Relaxed structures: Fm-3m Al(111) on P21/m V2O5(001)

7 cells of Al(111) on 2 of V2O5(001), with [12-3] along [010]; the film is strained by −3.0% and −4.6% in the plane and +3.1% along its normal. The learned potential PET-MAD placed the film on the substrate, for up to three pairs of terminations. DFT then relaxed up to 6 Å on each side of the interface, with the rest of the substrate held and the rest of the film rigid, and the same atoms of each slab alone.

The strained slab of Fm-3m Al(111) alone (Al42), relaxed in r2SCAN+rVV10:
42
Lattice="-7.0981 0 0 -3.549 -6.2482 0 0 0 25.6" pbc="T T F"
Al -6.621 -5.681 6.86
Al -4.086 -4.789 6.859
Al -8.649 -3.896 6.86
Al -6.114 -3.004 6.859
Al -3.579 -2.111 6.859
Al -1.044 -1.219 6.859
Al -5.607 -0.326 6.86
Al -8.159 -5.396 9.258
Al -5.624 -4.503 9.258
Al -3.089 -3.611 9.258
Al -7.652 -2.718 9.258
Al -5.117 -1.825 9.258
Al -2.582 -0.933 9.258
Al -0.047 -0.04 9.258
Al -5.126 -5.978 11.624
Al -9.689 -5.085 11.624
Al -7.154 -4.192 11.624
Al -4.619 -3.3 11.624
Al -2.084 -2.407 11.624
Al -6.647 -1.515 11.624
Al -4.112 -0.622 11.624
Al -6.647 -5.68 13.991
Al -4.112 -4.788 13.991
Al -8.675 -3.895 13.991
Al -6.14 -3.002 13.991
Al -3.605 -2.11 13.991
Al -1.07 -1.217 13.991
Al -5.633 -0.325 13.991
Al -8.167 -5.388 16.354
Al -5.632 -4.495 16.354
Al -3.097 -3.603 16.354
Al -7.66 -2.71 16.354
Al -5.125 -1.818 16.354
Al -2.59 -0.925 16.354
Al -0.055 -0.032 16.354
Al -5.125 -5.979 18.718
Al -9.688 -5.086 18.718
Al -7.153 -4.194 18.718
Al -4.618 -3.301 18.718
Al -2.083 -2.409 18.718
Al -6.646 -1.516 18.718
Al -4.111 -0.623 18.718
